Relaxed structures from a DFT study of interstitial Cu at the Lomer edge dislocation in Ge (Fd-3m)

They can include metastable forms and reference structures, such as a clean host or a free molecule. Learned potentials proposed many of the starting structures, and made any amorphous part.

The defect in the dipole's cell (CuGe560), relaxed in r2SCAN:
561
Lattice="19.962 -20.1924 -2.0262 19.9653 20.1924 1.9898 0 0 16.0607" pbc="T T T"
Ge 28.536 -6.346 -0.051
Ge 30.574 -4.843 -0.06
Ge 20.059 -18.025 -0.019
Ge 22.159 -16.589 -0.024
Ge 18.192 -16.523 -0.031
Ge 20.498 -12.266 -0.022
Ge 24.501 -12.275 -0.026
Ge 16.592 -12.21 -0.015
Ge 12.66 -12.084 -0.013
Ge 26.566 -10.853 -0.028
Ge 10.644 -10.763 -0.011
Ge 14.666 -10.764 -0.016
Ge 18.565 -10.791 -0.018
Ge 22.504 -10.817 -0.025
Ge 8.642 -6.773 -0.008
Ge 12.64 -6.773 -0.013
Ge 16.521 -6.609 -0.016
Ge 20.397 -6.488 -0.022
Ge 24.429 -6.449 -0.026
Ge 32.655 -6.318 -0.038
Ge 10.641 -5.479 -0.01
Ge 6.776 -5.266 -0.008
Ge 14.509 -5.268 -0.013
Ge 18.358 -5.055 -0.019
Ge 22.338 -5.03 -0.022
Ge 26.401 -4.957 -0.026
Ge 34.801 -4.934 -0.016
Ge 9.397 -1.314 -0.01
Ge 11.89 -1.315 -0.009
Ge 5.635 -0.822 -0.004
Ge 15.651 -0.823 -0.016
Ge 1.601 -0.741 0
Ge 19.687 -0.745 -0.019
Ge 23.732 -0.689 -0.021
Ge 37.483 -0.682 -0.028
Ge 27.834 -0.555 -0.021
Ge 33.387 -0.55 -0.01
Ge 30.609 -3.302 1.913
Ge 19.715 -19.435 1.988
Ge 22.339 -15.156 1.985
Ge 18.371 -15.12 1.988
Ge 20.402 -13.69 1.986
Ge 24.426 -13.74 1.982
Ge 16.52 -13.583 1.991
Ge 10.642 -9.426 1.997
Ge 14.665 -9.424 1.992
Ge 18.566 -9.397 1.989
Ge 22.505 -9.365 1.983
Ge 26.567 -9.35 1.98
Ge 30.605 -9.339 1.977
Ge 8.626 -8.105 2
Ge 12.658 -8.105 1.995
Ge 16.593 -7.979 1.991
Ge 20.493 -7.916 1.986
Ge 24.504 -7.916 1.983
Ge 28.575 -7.836 1.976
Ge 10.643 -4.177 1.997
Ge 6.867 -3.905 2
Ge 14.42 -3.907 1.994
Ge 18.172 -3.638 1.988
Ge 22.16 -3.594 1.985
Ge 26.28 -3.485 1.982
Ge 34.932 -3.459 2
Ge 8.87 -2.602 1.997
Ge 12.417 -2.605 1.998
Ge 5.19 -2.219 2.004
Ge 16.098 -2.219 1.992
Ge 20.052 -2.153 1.989
Ge 24.078 -2.107 1.987
Ge 37.145 -2.078 1.997
Ge 28.266 -1.979 1.977
Ge 32.925 -1.968 1.991
Ge 8.278 1.969 2
Ge 13.015 1.968 1.994
Ge 4.113 2.114 2.004
Ge 17.185 2.111 1.991
Ge 21.208 2.157 1.988
Ge 25.161 2.223 1.99
Ge 36.12 2.242 2.004
Ge 28.818 2.638 1.956
Ge 32.394 2.6 1.967
Ge 10.645 3.237 1.997
Ge 6.307 3.494 2
Ge 14.986 3.493 1.995
Ge 19.102 3.6 1.992
Ge 23.087 3.643 1.989
Ge 26.818 3.933 1.969
Ge 34.407 3.898 1.977
Ge 30.621 4.179 1.976
Ge 8.62 7.824 1.998
Ge 12.67 7.825 1.996
Ge 16.75 7.92 1.993
Ge 20.758 7.924 1.99
Ge 24.655 7.99 1.984
Ge 28.593 8.109 1.982
Ge 10.644 9.331 1.996
Ge 14.681 9.344 1.995
Ge 18.747 9.375 1.993
Ge 22.683 9.408 1.986
Ge 26.586 9.429 1.984
Ge 24.728 13.586 1.985
Ge 20.848 13.71 1.991
Ge 16.813 13.755 1.999
Ge 22.89 15.139 1.988
Ge 18.908 15.172 1.995
Ge 20.06 -18.024 3.995
Ge 22.16 -16.588 3.994
Ge 18.192 -16.523 4.006
Ge 20.498 -12.266 3.995
Ge 24.502 -12.274 3.99
Ge 16.593 -12.21 3.998
Ge 12.66 -12.084 4.001
Ge 26.567 -10.852 3.989
Ge 10.644 -10.763 4.005
Ge 14.666 -10.764 3.999
Ge 18.565 -10.791 3.997
Ge 22.504 -10.816 3.992
Ge 8.642 -6.773 4.007
Ge 12.641 -6.773 4.002
Ge 16.521 -6.609 3.999
Ge 20.399 -6.488 3.993
Ge 24.433 -6.447 3.99
Ge 28.556 -6.32 3.987
Ge 32.644 -6.311 3.985
Ge 10.642 -5.479 4.005
Ge 6.776 -5.267 4.007
Ge 14.509 -5.268 4.002
Ge 18.359 -5.056 3.996
Ge 22.34 -5.03 3.992
Ge 26.405 -4.953 3.989
Ge 34.8 -4.952 3.983
Ge 30.592 -4.783 3.986
Ge 9.401 -1.314 4.005
Ge 11.893 -1.316 4.006
Ge 31.46 -1.181 3.986
Ge 5.646 -0.822 4.011
Ge 15.652 -0.823 3.998
Ge 1.628 -0.737 4.013
Ge 19.69 -0.744 3.996
Ge 23.743 -0.683 3.992
Ge 37.519 -0.623 3.979
Ge 27.894 -0.533 3.989
Cu 33.669 -0.426 3.984
Ge 7.871 0.554 4.008
Ge 13.424 0.553 4.002
Ge 3.776 0.696 4.012
Ge 17.531 0.693 3.998
Ge 21.579 0.749 3.995
Ge 25.635 0.821 3.992
Ge 35.627 0.86 3.98
Ge 31.887 1.329 3.987
Ge 29.361 1.41 3.985
Ge 10.646 4.774 4.005
Ge 6.438 4.957 4.008
Ge 14.854 4.956 4.002
Ge 18.917 5.034 3.998
Ge 22.895 5.062 3.995
Ge 26.739 5.279 3.988
Ge 34.474 5.265 3.984
Ge 30.613 5.478 3.986
Ge 8.594 6.306 4.006
Ge 12.696 6.306 4.004
Ge 16.826 6.453 4.001
Ge 20.856 6.496 3.998
Ge 24.729 6.62 3.992
Ge 28.614 6.776 3.989
Ge 32.611 6.776 3.984
Ge 14.68 10.849 4.002
Ge 18.745 10.829 4
Ge 22.682 10.802 3.994
Ge 26.584 10.769 3.992
Ge 24.658 12.215 3.992
Ge 16.744 12.281 4.002
Ge 20.754 12.281 3.997
Ge 12.666 12.364 4.002
Ge 19.088 16.61 4.002
Ge 23.079 16.556 3.996
Ge 21.202 18.046 3.998
Ge 19.678 -19.437 5.999
Ge 22.339 -15.156 6.002
Ge 18.373 -15.116 6.01
Ge 20.405 -13.687 6.006
Ge 24.426 -13.739 5.999
Ge 16.522 -13.579 6.007
Ge 10.642 -9.425 6.012
Ge 14.665 -9.423 6.006
Ge 18.565 -9.397 6.004
Ge 22.505 -9.365 5.999
Ge 26.568 -9.35 5.997
Ge 30.605 -9.339 5.996
Ge 8.626 -8.104 6.015
Ge 12.658 -8.104 6.01
Ge 16.593 -7.979 6.007
Ge 20.493 -7.916 6.001
Ge 24.504 -7.916 5.997
Ge 28.575 -7.836 5.998
Ge 10.643 -4.177 6.012
Ge 6.867 -3.905 6.015
Ge 14.42 -3.906 6.01
Ge 18.172 -3.638 6.002
Ge 22.16 -3.594 5.998
Ge 26.281 -3.484 5.994
Ge 34.933 -3.459 5.967
Ge 8.87 -2.602 6.011
Ge 12.417 -2.605 6.014
Ge 5.19 -2.219 6.017
Ge 16.098 -2.219 6.006
Ge 20.053 -2.153 6.003
Ge 24.079 -2.107 5.998
Ge 37.145 -2.077 5.961
Ge 28.267 -1.979 6.001
Ge 32.923 -1.971 5.979
Ge 8.279 1.97 6.016
Ge 13.015 1.969 6.009
Ge 4.113 2.114 6.02
Ge 17.185 2.111 6.005
Ge 21.208 2.157 6.001
Ge 25.161 2.223 5.994
Ge 36.12 2.242 5.957
Ge 28.819 2.638 6.013
Ge 32.394 2.6 6.007
Ge 10.645 3.238 6.013
Ge 6.308 3.495 6.016
Ge 14.986 3.493 6.01
Ge 19.101 3.6 6.007
Ge 23.087 3.644 6.003
Ge 26.818 3.932 6.008
Ge 34.407 3.897 5.99
Ge 30.621 4.179 5.997
Ge 8.621 7.825 6.014
Ge 12.67 7.826 6.011
Ge 16.749 7.921 6.009
Ge 20.757 7.924 6.005
Ge 24.655 7.99 6
Ge 28.593 8.109 5.996
Ge 10.643 9.334 6.013
Ge 14.681 9.345 6.01
Ge 18.747 9.375 6.008
Ge 22.683 9.408 6.001
Ge 26.586 9.429 5.999
Ge 24.727 13.586 6
Ge 20.848 13.709 6.005
Ge 16.816 13.751 6.009
Ge 22.89 15.139 6.003
Ge 18.909 15.17 6.005
Ge 30.61 -3.304 6.059
Ge 20.044 -18.034 8.009
Ge 22.149 -16.592 8.007
Ge 18.169 -16.543 8.009
Ge 20.498 -12.264 8.013
Ge 24.501 -12.274 8.006
Ge 16.592 -12.208 8.014
Ge 12.661 -12.082 8.017
Ge 26.567 -10.853 8.005
Ge 10.644 -10.761 8.02
Ge 14.666 -10.761 8.015
Ge 18.565 -10.79 8.013
Ge 22.505 -10.815 8.008
Ge 8.642 -6.773 8.022
Ge 12.64 -6.773 8.017
Ge 16.521 -6.608 8.014
Ge 20.397 -6.488 8.008
Ge 24.43 -6.448 8.004
Ge 28.536 -6.346 8.026
Ge 32.656 -6.317 8.008
Ge 10.641 -5.478 8.02
Ge 6.776 -5.266 8.022
Ge 14.509 -5.267 8.018
Ge 18.358 -5.055 8.01
Ge 22.338 -5.03 8.007
Ge 26.402 -4.955 8.003
Ge 34.801 -4.934 7.983
Ge 30.574 -4.842 8.034
Ge 9.397 -1.314 8.02
Ge 11.89 -1.315 8.021
Ge 5.635 -0.823 8.026
Ge 15.651 -0.823 8.014
Ge 1.601 -0.741 8.026
Ge 19.687 -0.745 8.011
Ge 23.732 -0.689 8.006
Ge 37.483 -0.682 7.987
Ge 27.834 -0.555 8
Ge 33.387 -0.551 7.976
Ge 7.864 0.553 8.023
Ge 13.423 0.553 8.017
Ge 3.759 0.695 8.026
Ge 17.529 0.693 8.013
Ge 21.574 0.749 8.01
Ge 25.609 0.829 8.006
Ge 35.621 0.852 7.969
Ge 29.359 1.322 8.001
Ge 31.85 1.314 8.008
Ge 10.646 4.774 8.021
Ge 6.438 4.957 8.024
Ge 14.854 4.956 8.017
Ge 18.916 5.035 8.013
Ge 22.894 5.062 8.01
Ge 26.732 5.288 8.012
Ge 34.477 5.268 7.994
Ge 30.613 5.486 8.002
Ge 8.594 6.307 8.022
Ge 12.695 6.307 8.019
Ge 16.825 6.453 8.017
Ge 20.855 6.496 8.013
Ge 24.722 6.626 8.013
Ge 28.612 6.779 8.005
Ge 32.613 6.78 8
Ge 14.68 10.849 8.018
Ge 18.745 10.829 8.015
Ge 22.682 10.801 8.009
Ge 26.584 10.77 8.006
Ge 24.658 12.215 8.007
Ge 16.744 12.281 8.015
Ge 20.754 12.281 8.011
Ge 12.666 12.364 8.02
Ge 19.087 16.61 8.01
Ge 23.079 16.556 8.011
Ge 21.203 18.045 8.006
Ge 19.675 -19.44 10.018
Ge 22.332 -15.161 10.014
Ge 18.358 -15.129 10.018
Ge 20.396 -13.695 10.016
Ge 24.421 -13.744 10.011
Ge 16.519 -13.578 10.022
Ge 10.642 -9.425 10.027
Ge 14.665 -9.421 10.022
Ge 18.565 -9.396 10.02
Ge 22.505 -9.363 10.014
Ge 26.561 -9.361 10.021
Ge 30.607 -9.341 10.011
Ge 8.627 -8.104 10.03
Ge 12.658 -8.103 10.025
Ge 16.593 -7.977 10.022
Ge 20.492 -7.915 10.017
Ge 24.504 -7.916 10.013
Ge 28.567 -7.853 10.024
Ge 10.642 -4.177 10.028
Ge 6.865 -3.905 10.03
Ge 14.419 -3.906 10.025
Ge 18.171 -3.638 10.017
Ge 22.158 -3.596 10.014
Ge 26.274 -3.492 10.011
Ge 34.942 -3.488 10.003
Ge 30.608 -3.255 10.004
Ge 8.869 -2.602 10.027
Ge 12.416 -2.604 10.029
Ge 5.187 -2.219 10.033
Ge 16.097 -2.219 10.022
Ge 20.052 -2.152 10.019
Ge 24.076 -2.107 10.015
Ge 37.138 -2.099 9.997
Ge 28.246 -1.968 10.011
Ge 32.975 -1.96 9.995
Ge 8.274 1.969 10.031
Ge 13.014 1.968 10.024
Ge 4.104 2.111 10.034
Ge 17.184 2.111 10.02
Ge 21.207 2.156 10.017
Ge 25.158 2.224 10.014
Ge 36.062 2.224 9.995
Ge 28.835 2.61 10.008
Ge 32.381 2.607 10.009
Ge 10.643 3.237 10.027
Ge 6.302 3.493 10.03
Ge 14.985 3.493 10.025
Ge 19.101 3.6 10.021
Ge 23.085 3.645 10.019
Ge 26.832 3.915 10.012
Ge 34.385 3.912 10.005
Ge 30.61 4.183 10.009
Ge 8.62 7.824 10.03
Ge 12.67 7.825 10.027
Ge 16.75 7.92 10.024
Ge 20.757 7.925 10.02
Ge 24.652 7.994 10.019
Ge 28.593 8.111 10.011
Ge 10.644 9.332 10.028
Ge 14.681 9.344 10.025
Ge 18.747 9.376 10.023
Ge 22.681 9.41 10.019
Ge 26.586 9.43 10.015
Ge 24.728 13.586 10.015
Ge 20.847 13.711 10.018
Ge 16.813 13.755 10.019
Ge 22.89 15.139 10.017
Ge 18.907 15.172 10.015
Ge 20.044 -18.034 12.028
Ge 22.149 -16.592 12.022
Ge 18.169 -16.543 12.026
Ge 20.497 -12.265 12.021
Ge 24.494 -12.283 12.02
Ge 16.591 -12.208 12.029
Ge 12.66 -12.082 12.032
Ge 26.558 -10.869 12.019
Ge 10.644 -10.761 12.035
Ge 14.666 -10.761 12.029
Ge 18.564 -10.791 12.027
Ge 22.503 -10.817 12.019
Ge 8.642 -6.773 12.038
Ge 12.641 -6.773 12.033
Ge 16.521 -6.608 12.03
Ge 20.398 -6.488 12.023
Ge 24.431 -6.449 12.02
Ge 28.556 -6.316 12.018
Ge 32.657 -6.31 12.016
Ge 10.641 -5.478 12.036
Ge 6.776 -5.266 12.038
Ge 14.509 -5.267 12.033
Ge 18.358 -5.055 12.026
Ge 22.339 -5.03 12.023
Ge 26.403 -4.955 12.02
Ge 34.809 -4.95 12.014
Ge 30.605 -4.777 12.017
Ge 9.396 -1.314 12.035
Ge 11.889 -1.315 12.036
Ge 5.632 -0.823 12.041
Ge 15.65 -0.823 12.029
Ge 1.598 -0.743 12.043
Ge 19.686 -0.745 12.026
Ge 23.731 -0.69 12.023
Ge 37.484 -0.687 12.01
Ge 27.837 -0.553 12.02
Ge 33.382 -0.552 12.014
Ge 7.862 0.553 12.039
Ge 13.422 0.553 12.032
Ge 3.756 0.694 12.042
Ge 17.529 0.693 12.029
Ge 21.573 0.75 12.026
Ge 25.608 0.828 12.023
Ge 35.611 0.835 12.01
Ge 29.362 1.322 12.015
Ge 31.856 1.321 12.017
Ge 10.645 4.772 12.035
Ge 6.435 4.955 12.038
Ge 14.854 4.955 12.032
Ge 18.917 5.034 12.028
Ge 22.894 5.062 12.026
Ge 26.741 5.275 12.019
Ge 34.473 5.271 12.014
Ge 30.609 5.485 12.016
Ge 8.592 6.303 12.036
Ge 12.696 6.304 12.034
Ge 16.826 6.451 12.031
Ge 20.855 6.497 12.028
Ge 24.729 6.618 12.022
Ge 28.61 6.78 12.019
Ge 32.608 6.78 12.014
Ge 14.684 10.845 12.036
Ge 18.745 10.83 12.029
Ge 22.679 10.806 12.024
Ge 26.585 10.771 12.022
Ge 24.657 12.216 12.022
Ge 16.743 12.283 12.028
Ge 20.752 12.285 12.026
Ge 12.673 12.359 12.037
Ge 19.091 16.602 12.027
Ge 23.077 16.556 12.026
Ge 21.199 18.043 12.023
Ge 19.678 -19.438 14.038
Ge 22.337 -15.158 14.03
Ge 18.372 -15.117 14.027
Ge 20.404 -13.688 14.026
Ge 24.423 -13.743 14.028
Ge 16.522 -13.579 14.036
Ge 10.642 -9.425 14.043
Ge 14.664 -9.423 14.038
Ge 18.565 -9.397 14.035
Ge 22.503 -9.366 14.028
Ge 26.561 -9.362 14.017
Ge 30.607 -9.342 14.022
Ge 8.626 -8.105 14.045
Ge 12.658 -8.104 14.041
Ge 16.592 -7.979 14.037
Ge 20.492 -7.916 14.032
Ge 24.503 -7.918 14.027
Ge 28.566 -7.853 14.012
Ge 10.642 -4.176 14.043
Ge 6.866 -3.905 14.045
Ge 14.419 -3.906 14.04
Ge 18.172 -3.638 14.033
Ge 22.158 -3.596 14.03
Ge 26.274 -3.492 14.027
Ge 34.942 -3.488 14.025
Ge 30.608 -3.256 14.03
Ge 8.869 -2.602 14.043
Ge 12.416 -2.604 14.044
Ge 5.187 -2.219 14.049
Ge 16.097 -2.219 14.037
Ge 20.052 -2.152 14.034
Ge 24.076 -2.107 14.032
Ge 37.138 -2.099 14.022
Ge 28.246 -1.968 14.029
Ge 32.975 -1.961 14.033
Ge 8.274 1.969 14.046
Ge 13.014 1.968 14.04
Ge 4.104 2.111 14.05
Ge 17.184 2.111 14.036
Ge 21.207 2.156 14.033
Ge 25.158 2.224 14.03
Ge 36.062 2.225 14.026
Ge 28.835 2.61 14.022
Ge 32.382 2.607 14.025
Ge 10.643 3.237 14.043
Ge 6.301 3.493 14.045
Ge 14.985 3.492 14.04
Ge 19.101 3.6 14.037
Ge 23.084 3.645 14.034
Ge 26.832 3.915 14.026
Ge 34.385 3.912 14.024
Ge 30.61 4.183 14.024
Ge 8.62 7.821 14.043
Ge 12.671 7.822 14.042
Ge 16.752 7.917 14.039
Ge 20.757 7.925 14.035
Ge 24.652 7.994 14.025
Ge 28.592 8.111 14.027
Ge 10.645 9.328 14.042
Ge 14.685 9.338 14.04
Ge 18.746 9.377 14.038
Ge 22.681 9.411 14.029
Ge 26.585 9.43 14.03
Ge 24.728 13.586 14.03
Ge 16.82 13.747 14.039
Ge 20.849 13.71 14.036
Ge 22.89 15.139 14.033
Ge 18.909 15.17 14.036
Ge 13.423 0.553 16.047
Ge 17.529 0.693 16.044
Ge 21.574 0.749 16.041
Ge 25.609 0.829 16.04
Ge 29.359 1.322 16.03
Ge 31.85 1.315 16.026
Ge 14.854 4.955 16.048
Ge 18.917 5.034 16.044
Ge 22.894 5.062 16.041
Ge 26.732 5.288 16.024
Ge 34.476 5.268 16.035
Ge 30.613 5.486 16.031
Ge 12.696 6.304 16.049
Ge 16.826 6.452 16.047
Ge 20.856 6.496 16.043
Ge 24.722 6.626 16.032
Ge 28.612 6.779 16.034
Ge 32.613 6.78 16.029
Ge 14.684 10.844 16.045
Ge 18.745 10.83 16.047
Ge 22.682 10.802 16.039
Ge 26.584 10.77 16.037
Ge 24.658 12.215 16.038
Ge 20.754 12.282 16.043
Ge 12.673 12.358 16.046
Ge 19.091 16.603 16.046
Ge 23.077 16.556 16.042
Ge 21.199 18.043 16.042
Ge 7.864 0.553 16.054
Ge 3.759 0.695 16.058
Ge 35.62 0.852 16.052
Ge 10.646 4.772 16.05
Ge 6.437 4.955 16.053
Ge 8.594 6.304 16.051
Ge 16.744 12.283 16.05
